Relaxed structures from a DFT study of Cu substituting for Al at the coincidence interface of Al-terminated θ-CuAl2(001) with two sheets of graphene

They can include metastable forms and reference structures, such as a clean host or a free molecule. Learned potentials proposed many of the starting structures, and made any amorphous part.

A slab (Al59C80Cu31), relaxed in r2SCAN+rVV10 with the first 58 atoms held:
170
Lattice="5.9905 5.9905 0 -11.981 5.9905 0 0 0 29.23" pbc="T T F"
C -1.664 1.918 9.841
C -3.055 2.309 9.832
C 0.729 2.502 9.838
C -0.66 2.914 9.816
C -5.859 3.106 9.823
C -1.061 4.307 9.814
C -2.451 4.716 9.832
C -7.655 4.902 9.823
C 1.332 4.911 9.85
C -9.041 5.315 9.835
C -0.06 5.302 9.836
C -5.254 5.507 9.826
C 3.722 5.499 9.838
C 2.335 5.91 9.822
C -11.84 6.102 9.85
C -2.864 6.102 9.829
C -4.254 6.506 9.815
C -9.45 6.704 9.817
C -10.842 7.105 9.822
C 1.934 7.302 9.817
C -8.452 7.706 9.832
C 0.545 7.71 9.835
C -4.659 7.897 9.829
C -6.044 8.309 9.832
C -2.257 8.504 9.838
C -8.843 9.097 9.841
C -1.26 9.5 9.814
C -6.454 9.7 9.814
C -7.846 10.1 9.816
C -5.459 10.701 9.836
C 1.737 3.51 9.893
C -3.456 3.708 9.882
C -4.858 4.113 9.86
C -6.648 5.902 9.86
C 4.729 6.506 9.893
C -0.46 6.701 9.895
C -1.862 7.109 9.878
C -7.053 7.305 9.882
C -3.652 8.898 9.878
C -4.059 10.301 9.895
Cu -1.098 0.675 12.141
Cu 1.895 3.673 12.141
Cu -3.961 3.789 12.129
Cu -6.971 6.799 12.129
Cu -0.973 6.787 12.128
Cu -3.974 9.788 12.128
Al -3.086 1.701 13.387
Al -0.11 2.755 13.391
Al -7.935 4.728 13.38
Al -1.942 4.727 13.384
Al 3.975 4.66 13.391
Al -10.982 5.792 13.383
Al -4.933 5.828 13.38
Al 1.022 5.769 13.383
Al -9.06 7.675 13.387
Al -3.03 7.73 13.375
Al -6.034 8.819 13.384
Al -0.043 8.815 13.38
C 1.118 1.218 6.484
C -0.275 1.621 6.485
C 2.121 2.22 6.485
C -3.075 2.416 6.485
C -4.469 2.82 6.485
C -0.679 3.015 6.484
C -2.072 3.419 6.484
C 1.717 3.614 6.486
C 0.324 4.018 6.485
C -4.872 4.213 6.485
C 4.113 4.213 6.484
C -6.266 4.617 6.485
C 2.72 4.617 6.485
C -2.476 4.812 6.485
C -3.87 5.216 6.484
C 5.116 5.216 6.485
C -9.066 5.411 6.484
C -0.08 5.411 6.485
C -10.459 5.815 6.483
C -1.474 5.815 6.485
C -6.67 6.01 6.485
C 2.316 6.01 6.484
C -8.063 6.414 6.484
C 0.923 6.414 6.484
C -4.273 6.609 6.484
C 4.712 6.609 6.486
C -5.667 7.013 6.485
C 3.319 7.013 6.485
C -1.877 7.208 6.486
C -3.271 7.612 6.486
C -8.467 7.808 6.484
C 0.519 7.807 6.484
C -0.874 8.211 6.485
C -6.071 8.406 6.484
C -7.464 8.81 6.483
C -3.675 9.005 6.486
C -5.068 9.409 6.485
C -1.278 9.605 6.484
C -2.672 10.008 6.485
C -5.471 10.803 6.485
Cu -1.042 0.731 14.509
Cu 1.953 3.729 14.512
Cu -3.999 3.767 14.497
Cu -6.995 6.763 14.509
Cu -1.006 6.765 14.504
Cu -3.997 9.754 14.516
Al 1.024 1.683 15.706
Al -1.963 2.8 15.7
Al -6.054 4.719 15.695
Al -0.08 4.701 15.71
Al -9.041 5.799 15.72
Al -3.06 5.817 15.702
Al 2.905 5.787 15.713
Al -4.957 7.711 15.722
Al 1.034 7.706 15.706
Al -7.959 8.787 15.707
Al -1.956 8.808 15.717
Al -6.056 10.681 15.718
Cu -1.023 0.746 16.894
Cu 1.972 3.74 16.902
Cu -4.01 3.765 16.887
Cu -7.002 6.754 16.924
Cu -1.015 6.758 16.9
Cu -4.005 9.749 16.93
Al -3.051 1.724 18.078
Al -0.059 2.788 18.086
Al -7.978 4.735 18.136
Al -1.97 4.722 18.085
Al 4.012 4.702 18.083
Al -10.96 5.781 18.099
Al -4.981 5.795 18.094
Al 1.004 5.774 18.091
Al -9.032 7.711 18.102
Al -3.045 7.723 18.105
Al -6.026 8.771 18.135
Al -0.059 8.794 18.079
Cu -1.014 0.758 19.272
Cu -4.007 3.763 19.266
Cu 1.97 3.752 19.289
Cu -7.009 6.757 19.341
Cu -1.015 6.75 19.289
Cu -4.005 9.743 19.347
Al 1.04 1.702 20.448
Al -1.941 2.826 20.425
Al -3.066 5.817 20.446
Al 2.923 5.808 20.418
Al 1.041 7.698 20.419
Al -6.052 4.693 20.46
Al -0.033 4.748 20.541
Al -9.036 5.777 20.547
Al -7.967 8.809 20.47
Al -1.954 8.781 20.483
Al -6.072 10.705 20.47
Al -4.984 7.72 20.551
Cu -1.008 0.777 21.693
Cu 1.969 3.748 21.721
Cu -3.992 3.764 21.682
Cu -1.022 6.745 21.728
Cu -7.014 6.752 21.821
Cu -4.015 9.739 21.83
Cu 1.283 6.043 22.417
Al -0.1 2.83 22.707
Al -7.751 4.505 22.701
Al -1.948 4.681 22.71
Al -10.96 5.838 22.737
Al -4.931 5.772 22.74
Al -3.085 7.619 22.731
Al -9.125 7.697 22.733
Al -6.275 9.007 22.7
Al -3.015 1.765 22.751
Al 3.813 4.904 22.843
Al 0.124 8.604 22.832

A slab (Al59C80Cu31), relaxed in r2SCAN+rVV10 with the first 58 atoms held:
170
Lattice="5.9905 5.9905 0 -11.981 5.9905 0 0 0 29.23" pbc="T T F"
C -1.664 1.918 9.841
C -3.055 2.309 9.832
C 0.729 2.502 9.838
C -0.66 2.914 9.816
C -5.859 3.106 9.823
C -1.061 4.307 9.814
C -2.451 4.716 9.832
C -7.655 4.902 9.823
C 1.332 4.911 9.85
C -9.041 5.315 9.835
C -0.06 5.302 9.836
C -5.254 5.507 9.826
C 3.722 5.499 9.838
C 2.335 5.91 9.822
C -11.84 6.102 9.85
C -2.864 6.102 9.829
C -4.254 6.506 9.815
C -9.45 6.704 9.817
C -10.842 7.105 9.822
C 1.934 7.302 9.817
C -8.452 7.706 9.832
C 0.545 7.71 9.835
C -4.659 7.897 9.829
C -6.044 8.309 9.832
C -2.257 8.504 9.838
C -8.843 9.097 9.841
C -1.26 9.5 9.814
C -6.454 9.7 9.814
C -7.846 10.1 9.816
C -5.459 10.701 9.836
C 1.737 3.51 9.893
C -3.456 3.708 9.882
C -4.858 4.113 9.86
C -6.648 5.902 9.86
C 4.729 6.506 9.893
C -0.46 6.701 9.895
C -1.862 7.109 9.878
C -7.053 7.305 9.882
C -3.652 8.898 9.878
C -4.059 10.301 9.895
Cu -1.098 0.675 12.141
Cu 1.895 3.673 12.141
Cu -3.961 3.789 12.129
Cu -6.971 6.799 12.129
Cu -0.973 6.787 12.128
Cu -3.974 9.788 12.128
Al -3.086 1.701 13.387
Al -0.11 2.755 13.391
Al -7.935 4.728 13.38
Al -1.942 4.727 13.384
Al 3.975 4.66 13.391
Al -10.982 5.792 13.383
Al -4.933 5.828 13.38
Al 1.022 5.769 13.383
Al -9.06 7.675 13.387
Al -3.03 7.73 13.375
Al -6.034 8.819 13.384
Al -0.043 8.815 13.38
C -0.217 1.533 6.487
C -3.018 2.327 6.487
C -4.411 2.731 6.487
C -0.621 2.926 6.486
C -2.015 3.33 6.486
C 1.775 3.525 6.489
C 0.381 3.929 6.488
C -4.815 4.124 6.488
C -6.208 4.528 6.487
C 2.778 4.528 6.487
C -2.419 4.723 6.487
C -3.812 5.127 6.487
C -9.008 5.322 6.487
C -0.022 5.322 6.488
C -10.401 5.726 6.486
C -1.416 5.726 6.488
C -6.612 5.921 6.488
C 2.374 5.921 6.486
C -8.005 6.325 6.487
C 0.98 6.325 6.487
C -4.216 6.521 6.487
C 4.77 6.52 6.489
C -5.609 6.924 6.487
C 3.377 6.924 6.487
C -10.805 7.12 6.487
C -1.819 7.12 6.489
C -3.213 7.523 6.489
C -8.409 7.719 6.487
C 0.577 7.719 6.487
C -9.802 8.122 6.487
C -0.817 8.122 6.488
C -6.013 8.318 6.487
C -7.406 8.721 6.486
C -3.617 8.917 6.489
C -5.01 9.32 6.488
C -1.22 9.516 6.487
C -2.614 9.919 6.488
C -7.81 10.115 6.487
C -5.414 10.714 6.488
C -6.807 11.117 6.488
Cu -1.041 0.732 14.522
Cu 1.952 3.729 14.524
Cu -3.996 3.766 14.498
Cu -6.996 6.764 14.499
Cu -1.005 6.763 14.5
Cu -3.998 9.756 14.503
Al 1.011 1.695 15.73
Al -1.963 2.791 15.708
Al -6.05 4.715 15.69
Al -0.072 4.698 15.718
Al -9.051 5.814 15.702
Al -3.059 5.811 15.705
Al 2.916 5.779 15.728
Al -4.953 7.707 15.706
Al 1.045 7.7 15.698
Al -7.965 8.794 15.708
Al -1.949 8.811 15.709
Al -6.066 10.69 15.716
Cu -1.026 0.75 16.933
Cu 1.973 3.743 16.934
Cu -4.003 3.757 16.893
Cu -7.005 6.758 16.897
Cu -1.006 6.752 16.887
Cu -4.009 9.756 16.894
Al -3.044 1.724 18.1
Al -0.044 2.773 18.14
Al -7.961 4.725 18.088
Al -1.968 4.714 18.076
Al 3.996 4.725 18.142
Al -10.976 5.792 18.103
Al -4.983 5.779 18.085
Al 1.025 5.781 18.095
Al -9.036 7.718 18.107
Al -3.046 7.719 18.078
Al -6.047 8.793 18.083
Al -0.048 8.791 18.077
Cu -1.02 0.762 19.349
Cu -4.013 3.757 19.281
Cu 1.98 3.752 19.348
Cu -7.003 6.751 19.287
Cu -1.01 6.758 19.264
Cu -4.007 9.754 19.277
Al -3.061 5.81 20.412
Al -4.945 7.696 20.423
Al 1.042 7.696 20.44
Al -1.94 8.82 20.43
Al -1.975 2.819 20.467
Al -6.02 4.747 20.532
Al -0.086 4.72 20.462
Al -9.054 5.821 20.45
Al 2.943 5.779 20.546
Al -7.945 8.786 20.48
Al -6.051 10.686 20.478
Al 1.006 1.734 20.56
Cu -4.016 3.744 21.711
Cu -7.006 6.746 21.724
Cu -1.009 6.773 21.684
Cu -3.991 9.758 21.698
Cu -1.02 0.768 21.831
Cu 1.969 3.754 21.828
Cu -4.71 6.024 22.417
Al -3.141 1.699 22.726
Al -0.303 3.041 22.696
Al 4.206 4.524 22.709
Al -7.924 4.681 22.71
Al -10.899 5.799 22.738
Al 1.008 5.839 22.736
Al -9.049 7.643 22.741
Al -3.025 7.744 22.745
Al -0.088 8.818 22.707
Al -5.897 8.629 22.814
Al -2.198 4.932 22.856

A slab (Al59C80Cu31), relaxed in r2SCAN+rVV10 with the first 58 atoms held:
170
Lattice="5.9905 5.9905 0 -11.981 5.9905 0 0 0 29.23" pbc="T T F"
C -1.664 1.918 9.841
C -3.055 2.309 9.832
C 0.729 2.502 9.838
C -0.66 2.914 9.816
C -5.859 3.106 9.823
C -1.061 4.307 9.814
C -2.451 4.716 9.832
C -7.655 4.902 9.823
C 1.332 4.911 9.85
C -9.041 5.315 9.835
C -0.06 5.302 9.836
C -5.254 5.507 9.826
C 3.722 5.499 9.838
C 2.335 5.91 9.822
C -11.84 6.102 9.85
C -2.864 6.102 9.829
C -4.254 6.506 9.815
C -9.45 6.704 9.817
C -10.842 7.105 9.822
C 1.934 7.302 9.817
C -8.452 7.706 9.832
C 0.545 7.71 9.835
C -4.659 7.897 9.829
C -6.044 8.309 9.832
C -2.257 8.504 9.838
C -8.843 9.097 9.841
C -1.26 9.5 9.814
C -6.454 9.7 9.814
C -7.846 10.1 9.816
C -5.459 10.701 9.836
C 1.737 3.51 9.893
C -3.456 3.708 9.882
C -4.858 4.113 9.86
C -6.648 5.902 9.86
C 4.729 6.506 9.893
C -0.46 6.701 9.895
C -1.862 7.109 9.878
C -7.053 7.305 9.882
C -3.652 8.898 9.878
C -4.059 10.301 9.895
Cu -1.098 0.675 12.141
Cu 1.895 3.673 12.141
Cu -3.961 3.789 12.129
Cu -6.971 6.799 12.129
Cu -0.973 6.787 12.128
Cu -3.974 9.788 12.128
Al -3.086 1.701 13.387
Al -0.11 2.755 13.391
Al -7.935 4.728 13.38
Al -1.942 4.727 13.384
Al 3.975 4.66 13.391
Al -10.982 5.792 13.383
Al -4.933 5.828 13.38
Al 1.022 5.769 13.383
Al -9.06 7.675 13.387
Al -3.03 7.73 13.375
Al -6.034 8.819 13.384
Al -0.043 8.815 13.38
C -0.217 1.491 6.485
C -3.017 2.286 6.484
C -4.411 2.689 6.485
C -0.621 2.885 6.484
C -2.015 3.288 6.483
C 1.775 3.484 6.486
C 0.382 3.887 6.485
C -4.815 4.083 6.485
C -6.208 4.486 6.485
C 2.778 4.486 6.485
C -2.418 4.682 6.485
C -3.812 5.085 6.485
C -9.008 5.281 6.484
C -0.022 5.281 6.485
C -10.401 5.684 6.484
C -1.415 5.684 6.485
C -6.612 5.88 6.485
C 2.374 5.88 6.484
C -8.005 6.283 6.484
C 0.981 6.283 6.484
C -4.215 6.479 6.484
C 4.77 6.479 6.486
C -5.609 6.882 6.484
C 3.377 6.882 6.485
C -10.805 7.078 6.484
C -1.819 7.078 6.487
C -3.213 7.481 6.486
C -8.409 7.677 6.484
C 0.577 7.677 6.485
C -9.802 8.08 6.485
C -0.816 8.081 6.485
C -6.013 8.276 6.485
C -7.406 8.68 6.484
C -3.616 8.875 6.486
C -5.01 9.279 6.485
C -1.22 9.474 6.484
C -2.614 9.878 6.485
C -7.81 10.073 6.484
C -5.414 10.672 6.485
C -6.807 11.076 6.485
Cu -1.039 0.73 14.516
Cu 1.952 3.728 14.518
Cu -3.995 3.766 14.501
Cu -6.995 6.762 14.496
Cu -1.007 6.762 14.508
Cu -3.996 9.755 14.503
Al 1.018 1.689 15.716
Al -1.961 2.79 15.708
Al -6.046 4.713 15.697
Al -0.073 4.698 15.717
Al -9.048 5.808 15.7
Al -3.063 5.816 15.712
Al 2.916 5.781 15.721
Al -4.957 7.713 15.712
Al 1.043 7.698 15.701
Al -7.957 8.792 15.707
Al -1.951 8.804 15.718
Al -6.06 10.68 15.719
Cu -1.023 0.74 16.917
Cu 1.978 3.742 16.918
Cu -3.999 3.759 16.893
Cu -1.011 6.748 16.9
Cu -7.001 6.755 16.89
Cu -4.006 9.749 16.9
Al -3.036 1.715 18.092
Al -0.044 2.77 18.113
Al -7.958 4.713 18.074
Al -1.968 4.715 18.091
Al 4.041 4.678 18.109
Al -10.961 5.777 18.089
Al -4.973 5.798 18.095
Al 1.024 5.774 18.095
Al -9.026 7.71 18.085
Al -3.056 7.719 18.11
Al -0.037 8.773 18.08
Al -5.973 8.722 18.175
Cu -1.005 0.739 19.317
Cu -3.993 3.744 19.276
Cu 1.993 3.747 19.316
Cu -7.015 6.716 19.28
Cu -1.003 6.739 19.285
Cu -3.97 9.761 19.295
Al -6.043 4.689 20.431
Al -3.107 5.845 20.425
Cu -4.871 7.61 20.354
Al 1.046 7.687 20.444
Al -7.916 8.769 20.439
Al 1.032 1.716 20.493
Al -1.948 2.796 20.461
Al -0.063 4.699 20.472
Al -9.055 5.813 20.452
Al 2.949 5.785 20.509
Al -1.946 8.781 20.451
Al -6.023 10.666 20.458
Cu -4.005 3.759 21.704
Cu -7.024 6.702 21.69
Cu -1.026 6.747 21.723
Cu -3.955 9.777 21.712
Cu -1.008 0.739 21.778
Cu 1.996 3.766 21.773
Al -4.951 5.84 22.642
Al -3.15 7.668 22.625
Al -5.929 8.667 22.564
Al -3.092 1.71 22.715
Al -0.125 2.864 22.713
Al 4.19 4.54 22.677
Al -7.861 4.629 22.685
Al -1.978 4.711 22.702
Al -10.878 5.84 22.706
Al 1.051 5.858 22.709
Al -9.035 7.691 22.719
Al -0.038 8.774 22.727

A slab (Al59C80Cu31), relaxed in r2SCAN+rVV10 with the first 58 atoms held:
170
Lattice="5.9905 5.9905 0 -11.981 5.9905 0 0 0 29.23" pbc="T T F"
C -1.664 1.918 9.841
C -3.055 2.309 9.832
C 0.729 2.502 9.838
C -0.66 2.914 9.816
C -5.859 3.106 9.823
C -1.061 4.307 9.814
C -2.451 4.716 9.832
C -7.655 4.902 9.823
C 1.332 4.911 9.85
C -9.041 5.315 9.835
C -0.06 5.302 9.836
C -5.254 5.507 9.826
C 3.722 5.499 9.838
C 2.335 5.91 9.822
C -11.84 6.102 9.85
C -2.864 6.102 9.829
C -4.254 6.506 9.815
C -9.45 6.704 9.817
C -10.842 7.105 9.822
C 1.934 7.302 9.817
C -8.452 7.706 9.832
C 0.545 7.71 9.835
C -4.659 7.897 9.829
C -6.044 8.309 9.832
C -2.257 8.504 9.838
C -8.843 9.097 9.841
C -1.26 9.5 9.814
C -6.454 9.7 9.814
C -7.846 10.1 9.816
C -5.459 10.701 9.836
C 1.737 3.51 9.893
C -3.456 3.708 9.882
C -4.858 4.113 9.86
C -6.648 5.902 9.86
C 4.729 6.506 9.893
C -0.46 6.701 9.895
C -1.862 7.109 9.878
C -7.053 7.305 9.882
C -3.652 8.898 9.878
C -4.059 10.301 9.895
Cu -1.098 0.675 12.141
Cu 1.895 3.673 12.141
Cu -3.961 3.789 12.129
Cu -6.971 6.799 12.129
Cu -0.973 6.787 12.128
Cu -3.974 9.788 12.128
Al -3.086 1.701 13.387
Al -0.11 2.755 13.391
Al -7.935 4.728 13.38
Al -1.942 4.727 13.384
Al 3.975 4.66 13.391
Al -10.982 5.792 13.383
Al -4.933 5.828 13.38
Al 1.022 5.769 13.383
Al -9.06 7.675 13.387
Al -3.03 7.73 13.375
Al -6.034 8.819 13.384
Al -0.043 8.815 13.38
C -1.173 0.666 6.489
C 1.223 1.265 6.486
C -0.17 1.669 6.487
C 2.226 2.267 6.488
C -2.97 2.463 6.487
C -4.363 2.867 6.487
C -0.574 3.062 6.486
C -1.967 3.466 6.486
C -7.163 3.661 6.486
C 1.822 3.661 6.489
C 0.429 4.064 6.488
C -4.767 4.26 6.488
C 4.219 4.26 6.486
C -6.16 4.663 6.487
C 2.825 4.664 6.487
C -2.371 4.859 6.487
C -3.764 5.263 6.487
C 5.221 5.263 6.488
C -8.96 5.458 6.487
C 0.025 5.458 6.488
C -10.354 5.862 6.486
C -1.368 5.862 6.488
C -6.564 6.057 6.488
C 2.421 6.057 6.486
C -7.958 6.461 6.487
C 1.028 6.461 6.486
C -4.168 6.656 6.487
C -5.561 7.06 6.487
C 3.424 7.06 6.487
C -1.772 7.256 6.489
C -3.165 7.659 6.489
C -8.361 7.855 6.487
C 0.624 7.854 6.487
C -0.769 8.258 6.487
C -5.965 8.454 6.487
C -7.359 8.857 6.486
C -3.569 9.053 6.489
C -4.962 9.456 6.488
C -2.566 10.055 6.487
C -5.366 10.85 6.488
Cu -1.043 0.731 14.511
Cu 1.953 3.728 14.519
Cu -4.001 3.765 14.502
Cu -6.997 6.764 14.503
Cu -1.006 6.76 14.505
Cu -3.998 9.754 14.503
Al 1.015 1.684 15.721
Al -1.971 2.794 15.704
Al -6.056 4.716 15.693
Al -0.078 4.695 15.712
Al -9.052 5.808 15.711
Al -3.063 5.809 15.708
Al 2.91 5.778 15.724
Al -4.958 7.705 15.713
Al 1.036 7.699 15.708
Al -7.957 8.796 15.716
Al -1.953 8.801 15.709
Al -6.058 10.69 15.72
Cu -1.03 0.749 16.904
Cu 1.976 3.733 16.916
Cu -4.016 3.754 16.898
Cu -1.015 6.745 16.9
Cu -7.011 6.76 16.904
Cu -4.007 9.747 16.896
Al -3.067 1.716 18.078
Al -0.064 2.777 18.092
Al -7.974 4.718 18.081
Al -1.991 4.713 18.089
Al 4.016 4.711 18.129
Al -4.991 5.778 18.086
Al 1.006 5.763 18.092
Al -9.068 7.679 18.104
Al -3.052 7.697 18.072
Al -6.042 8.795 18.118
Al -0.057 8.77 18.089
Al -11.032 5.721 18.172
Cu -1.062 0.776 19.292
Cu -4.03 3.747 19.293
Cu 1.966 3.731 19.308
Cu -7.025 6.741 19.297
Cu -1.024 6.732 19.295
Cu -3.987 9.702 19.284
Cu -6.145 10.601 20.344
Al 1.004 1.672 20.442
Al -9.087 5.775 20.433
Al -1.977 2.823 20.452
Al -6.071 4.709 20.462
Al -0.068 4.695 20.471
Al -3.078 5.786 20.467
Al 2.92 5.779 20.466
Al -4.978 7.689 20.453
Al 1.017 7.684 20.471
Al -7.919 8.828 20.473
Al -1.943 8.781 20.451
Cu -1.059 0.794 21.7
Cu -4.027 3.745 21.74
Cu -1.026 6.738 21.744
Cu -7.028 6.764 21.748
Cu -3.977 9.697 21.687
Cu 1.998 3.733 21.759
Al -11.062 5.677 22.559
Al -3.115 1.672 22.704
Al -0.078 2.814 22.705
Al -7.965 4.706 22.709
Al -1.935 4.652 22.708
Al 4.12 4.694 22.651
Al -4.956 5.813 22.718
Al 1.053 5.81 22.72
Al -9.202 7.55 22.658
Al -3.111 7.645 22.697
Al -0.133 8.84 22.702
Al -6.053 8.863 22.658

A slab (Al60C80Cu30), relaxed in r2SCAN+rVV10 with the first 58 atoms held:
170
Lattice="5.9905 5.9905 0 -11.981 5.9905 0 0 0 29.23" pbc="T T F"
C -1.664 1.918 9.841
C -3.055 2.309 9.832
C 0.729 2.502 9.838
C -0.66 2.914 9.816
C -5.859 3.106 9.823
C -1.061 4.307 9.814
C -2.451 4.716 9.832
C -7.655 4.902 9.823
C 1.332 4.911 9.85
C -9.041 5.315 9.835
C -0.06 5.302 9.836
C -5.254 5.507 9.826
C 3.722 5.499 9.838
C 2.335 5.91 9.822
C -11.84 6.102 9.85
C -2.864 6.102 9.829
C -4.254 6.506 9.815
C -9.45 6.704 9.817
C -10.842 7.105 9.822
C 1.934 7.302 9.817
C -8.452 7.706 9.832
C 0.545 7.71 9.835
C -4.659 7.897 9.829
C -6.044 8.309 9.832
C -2.257 8.504 9.838
C -8.843 9.097 9.841
C -1.26 9.5 9.814
C -6.454 9.7 9.814
C -7.846 10.1 9.816
C -5.459 10.701 9.836
C 1.737 3.51 9.893
C -3.456 3.708 9.882
C -4.858 4.113 9.86
C -6.648 5.902 9.86
C 4.729 6.506 9.893
C -0.46 6.701 9.895
C -1.862 7.109 9.878
C -7.053 7.305 9.882
C -3.652 8.898 9.878
C -4.059 10.301 9.895
Cu -1.098 0.675 12.141
Cu 1.895 3.673 12.141
Cu -3.961 3.789 12.129
Cu -6.971 6.799 12.129
Cu -0.973 6.787 12.128
Cu -3.974 9.788 12.128
Al -3.086 1.701 13.387
Al -0.11 2.755 13.391
Al -7.935 4.728 13.38
Al -1.942 4.727 13.384
Al 3.975 4.66 13.391
Al -10.982 5.792 13.383
Al -4.933 5.828 13.38
Al 1.022 5.769 13.383
Al -9.06 7.675 13.387
Al -3.03 7.73 13.375
Al -6.034 8.819 13.384
Al -0.043 8.815 13.38
C -1.225 0.62 6.482
C 1.172 1.219 6.48
C -0.222 1.623 6.481
C 2.174 2.222 6.481
C -3.022 2.418 6.481
C -4.415 2.821 6.481
C -0.626 3.017 6.48
C -2.019 3.42 6.48
C -7.215 3.616 6.481
C 1.771 3.616 6.482
C 0.377 4.019 6.481
C -4.819 4.215 6.482
C 4.167 4.215 6.481
C -6.212 4.618 6.481
C 2.773 4.618 6.481
C -2.423 4.814 6.481
C -3.816 5.217 6.481
C 5.17 5.217 6.482
C -9.012 5.413 6.481
C -0.027 5.413 6.482
C -10.406 5.816 6.48
C -1.42 5.816 6.482
C -6.616 6.012 6.482
C 2.37 6.012 6.48
C -8.009 6.415 6.481
C 0.976 6.415 6.48
C -4.22 6.611 6.481
C -5.613 7.014 6.481
C 3.372 7.014 6.481
C -1.824 7.21 6.483
C -3.217 7.613 6.483
C -8.413 7.809 6.481
C 0.572 7.809 6.481
C -0.821 8.212 6.481
C -6.017 8.408 6.481
C -7.41 8.811 6.48
C -3.621 9.007 6.483
C -5.014 9.41 6.482
C -2.618 10.01 6.481
C -5.418 10.804 6.481
Cu -1.041 0.731 14.517
Cu 1.951 3.73 14.519
Cu -3.998 3.766 14.507
Cu -6.995 6.763 14.505
Cu -1.006 6.763 14.51
Cu -3.997 9.755 14.51
Al 1.016 1.689 15.717
Al -1.968 2.796 15.708
Al -6.048 4.716 15.698
Al -0.078 4.703 15.717
Al -9.046 5.807 15.71
Al -3.055 5.809 15.711
Al 2.908 5.787 15.717
Al -4.952 7.705 15.71
Al 1.035 7.707 15.711
Al -7.963 8.79 15.706
Al -1.953 8.804 15.715
Al -6.062 10.686 15.715
Cu -1.028 0.751 16.913
Cu 1.969 3.743 16.915
Cu -4.008 3.759 16.909
Cu -7.002 6.753 16.907
Cu -1.012 6.754 16.911
Cu -4.007 9.749 16.911
Al -3.05 1.726 18.093
Al -0.06 2.784 18.1
Al -7.97 4.724 18.096
Al -1.982 4.724 18.098
Al 4.002 4.713 18.099
Al -10.973 5.783 18.092
Al -4.978 5.785 18.091
Al 1.011 5.782 18.094
Al -9.035 7.713 18.092
Al -3.043 7.717 18.09
Al -6.038 8.78 18.095
Al -0.049 8.782 18.097
Cu -1.02 0.756 19.308
Cu -4.013 3.756 19.307
Cu 1.973 3.752 19.31
Cu -7.007 6.753 19.306
Cu -1.017 6.753 19.308
Cu -4.012 9.746 19.307
Al 1.029 1.704 20.477
Al -1.963 2.807 20.472
Al -6.064 4.705 20.472
Al -0.076 4.704 20.475
Al -9.056 5.804 20.471
Al -3.064 5.803 20.474
Al 2.924 5.802 20.474
Al -4.958 7.696 20.475
Al 1.031 7.698 20.478
Al -7.956 8.798 20.472
Al -1.963 8.799 20.473
Al -6.066 10.693 20.472
Cu -1.015 0.76 21.755
Cu -4.016 3.753 21.754
Cu 1.976 3.753 21.754
Cu -7.007 6.752 21.754
Cu -1.016 6.751 21.757
Cu -4.016 9.742 21.751
Al -3.09 1.683 22.719
Al -0.101 2.836 22.719
Al -7.941 4.686 22.724
Al -1.942 4.678 22.721
Al 4.044 4.685 22.726
Al -10.92 5.823 22.717
Al -4.928 5.828 22.717
Al 1.064 5.828 22.717
Al -9.084 7.671 22.717
Al -3.093 7.673 22.719
Al -6.096 8.831 22.715
Al -0.109 8.834 22.715
